Relaxed surfaces of Nb2Ti2CuZn (Pmma)

Miller indices refer to the conventional cell with roughly a = 4.6 Å, b = 4.6 Å, c = 9.1 Å. A slab's termination, or an adsorbate's site, needn't be the most stable one. Unless it was free, the lattice is the bulk crystal's, which may come from another functional.

A (001) slab (2 Cu, 4 Nb, 4 Ti and 2 Zn atoms), relaxed in RPBE:
12
Lattice="4.639 0 0 0 4.649 0 0 0 22.6872" pbc="T T F"
Zn 2.32 1.162 7.317
Cu 0 3.487 7.529
Ti 0 1.162 8.918
Ti 2.32 3.487 8.913
Nb 2.32 1.162 10.539
Nb 0 3.487 10.539
Nb 0 1.162 12.148
Nb 2.32 3.487 12.149
Ti 2.32 1.162 13.774
Ti 0 3.487 13.769
Cu 0 1.162 15.158
Zn 2.32 3.487 15.371

A (001) slab with H added as an adsorbate (4 Cu, 1 H, 8 Nb, 8 Ti and 4 Zn atoms), relaxed in RPBE with the first 12 atoms held:
25
Lattice="4.639 4.649 0 -4.639 4.649 0 0 0 22.6872" pbc="T T F"
Zn -2.32 5.811 6.067
Zn 2.32 5.811 6.067
Cu 0 3.487 6.279
Cu 0 8.136 6.279
Ti 0 1.162 7.668
Ti -2.32 3.487 7.663
Ti 2.32 3.487 7.663
Ti 0 5.811 7.668
Nb 0 3.487 9.289
Nb -2.32 5.811 9.289
Nb 2.32 5.811 9.289
Nb 0 8.136 9.289
Nb 0.001 1.16 10.9
Nb -2.317 3.482 10.9
Nb 2.337 3.47 10.903
Nb -0.016 5.827 10.886
Ti 0.05 3.551 12.458
Ti 2.255 5.758 12.463
Ti -2.394 5.681 12.632
Ti 0.125 8.207 12.627
Cu -0.151 1.318 13.911
Cu -0.027 5.835 13.912
Zn -2.075 3.241 14.141
Zn 2.37 3.425 14.066
H -3.539 4.707 14.05

A (001) slab with H added as an adsorbate (4 Cu, 1 H, 8 Nb, 8 Ti and 4 Zn atoms), relaxed in RPBE with the first 12 atoms held:
25
Lattice="4.639 4.649 0 -4.639 4.649 0 0 0 22.6872" pbc="T T F"
Zn -2.32 5.811 6.067
Zn 2.32 5.811 6.067
Cu 0 3.487 6.279
Cu 0 8.136 6.279
Ti 0 1.162 7.668
Ti -2.32 3.487 7.663
Ti 2.32 3.487 7.663
Ti 0 5.811 7.668
Nb 0 3.487 9.289
Nb -2.32 5.811 9.289
Nb 2.32 5.811 9.289
Nb 0 8.136 9.289
Nb 0.012 1.162 10.926
Nb -2.324 3.505 10.909
Nb 2.315 3.468 10.909
Nb -0.01 5.811 10.868
Ti 0.007 3.54 12.492
Ti 2.315 5.811 12.475
Ti 0.007 8.083 12.492
Ti -2.292 5.811 12.645
Cu -0.034 1.162 13.892
Cu 0.152 5.811 13.957
Zn -2.238 3.305 14.142
Zn 2.401 3.668 14.142
H -3.082 5.811 14.456

A (001) slab with H added as an adsorbate (4 Cu, 1 H, 8 Nb, 8 Ti and 4 Zn atoms), relaxed in RPBE with the first 12 atoms held:
25
Lattice="4.639 4.649 0 -4.639 4.649 0 0 0 22.6872" pbc="T T F"
Zn -2.32 5.811 6.067
Zn 2.32 5.811 6.067
Cu 0 3.487 6.279
Cu 0 8.136 6.279
Ti 0 1.162 7.668
Ti -2.32 3.487 7.663
Ti 2.32 3.487 7.663
Ti 0 5.811 7.668
Nb 0 3.487 9.289
Nb -2.32 5.811 9.289
Nb 2.32 5.811 9.289
Nb 0 8.136 9.289
Nb 0.002 1.162 10.9
Nb -2.32 3.493 10.907
Nb 2.32 3.481 10.907
Nb -0.002 5.811 10.9
Ti 0 3.487 12.48
Ti 0 8.136 12.48
Ti -2.32 5.811 12.574
Ti 2.32 5.811 12.556
Cu 0.018 1.162 13.926
Cu -0.018 5.811 13.926
Zn -2.32 3.479 14.119
Zn 2.32 3.494 14.119
H -2.32 5.811 14.501

A (001) slab with CH3 added as an adsorbate (1 C, 4 Cu, 3 H, 8 Nb, 8 Ti and 4 Zn atoms), relaxed in RPBE with the first 12 atoms held:
28
Lattice="4.639 4.649 0 -4.639 4.649 0 0 0 22.6872" pbc="T T F"
Zn -2.32 5.811 6.067
Zn 2.32 5.811 6.067
Cu 0 3.487 6.279
Cu 0 8.136 6.279
Ti 0 1.162 7.668
Ti -2.32 3.487 7.663
Ti 2.32 3.487 7.663
Ti 0 5.811 7.668
Nb 0 3.487 9.289
Nb -2.32 5.811 9.289
Nb 2.32 5.811 9.289
Nb 0 8.136 9.289
Nb 0 1.162 10.898
Nb -2.32 3.487 10.866
Nb 0 5.811 10.898
Nb 2.32 3.487 11.037
Ti -0.067 3.487 12.498
Ti -2.32 5.746 12.504
Ti 2.32 5.878 12.504
Ti 0.067 8.136 12.498
Cu 0.006 1.165 13.886
Cu -0.006 5.814 13.886
Zn -2.32 3.49 14.172
Zn 2.32 3.488 14.218
C 2.32 3.483 16.233
H 2.32 2.447 16.599
H 1.424 3.998 16.607
H 3.215 3.998 16.607

A (001) slab with CH3 added as an adsorbate (1 C, 4 Cu, 3 H, 8 Nb, 8 Ti and 4 Zn atoms), relaxed in RPBE with the first 12 atoms held:
28
Lattice="4.639 4.649 0 -4.639 4.649 0 0 0 22.6872" pbc="T T F"
Zn -2.32 5.811 6.067
Zn 2.32 5.811 6.067
Cu 0 3.487 6.279
Cu 0 8.136 6.279
Ti 0 1.162 7.668
Ti -2.32 3.487 7.663
Ti 2.32 3.487 7.663
Ti 0 5.811 7.668
Nb 0 3.487 9.289
Nb -2.32 5.811 9.289
Nb 2.32 5.811 9.289
Nb 0 8.136 9.289
Nb -0.015 1.162 10.924
Nb -2.316 3.467 10.912
Nb 2.323 3.507 10.912
Nb 0.006 5.811 10.897
Ti -2.377 5.811 12.445
Ti 0.023 3.488 12.498
Ti 0.023 8.134 12.498
Ti 2.26 5.811 12.606
Cu -0.22 5.811 13.894
Cu -0.096 1.162 13.994
Zn 2.329 3.271 14.108
Zn -2.31 3.703 14.108
C -1.01 1.162 15.786
H 2.536 5.811 15.889
H -0.611 2.058 16.285
H 4.028 4.916 16.285

A (001) slab with CH3 added as an adsorbate (1 C, 4 Cu, 3 H, 8 Nb, 8 Ti and 4 Zn atoms), relaxed in RPBE with the first 12 atoms held:
28
Lattice="4.639 4.649 0 -4.639 4.649 0 0 0 22.6872" pbc="T T F"
Zn -2.32 5.811 6.067
Zn 2.32 5.811 6.067
Cu 0 3.487 6.279
Cu 0 8.136 6.279
Ti 0 1.162 7.668
Ti -2.32 3.487 7.663
Ti 2.32 3.487 7.663
Ti 0 5.811 7.668
Nb 0 3.487 9.289
Nb -2.32 5.811 9.289
Nb 2.32 5.811 9.289
Nb 0 8.136 9.289
Nb 0.014 1.162 10.915
Nb -2.323 3.519 10.915
Nb 2.316 3.455 10.915
Nb -0.028 5.811 10.894
Ti 2.309 5.811 12.369
Ti 0.013 3.498 12.487
Ti 0.013 8.125 12.487
Ti -2.319 5.811 12.714
Cu -0.087 1.162 13.907
Cu 0.266 5.811 13.909
Zn -2.209 3.073 14.131
Zn 2.431 3.901 14.131
H -2.134 5.811 15.146
C -3.239 5.811 15.303
H 1.188 2.049 15.924
H -3.451 4.925 15.924
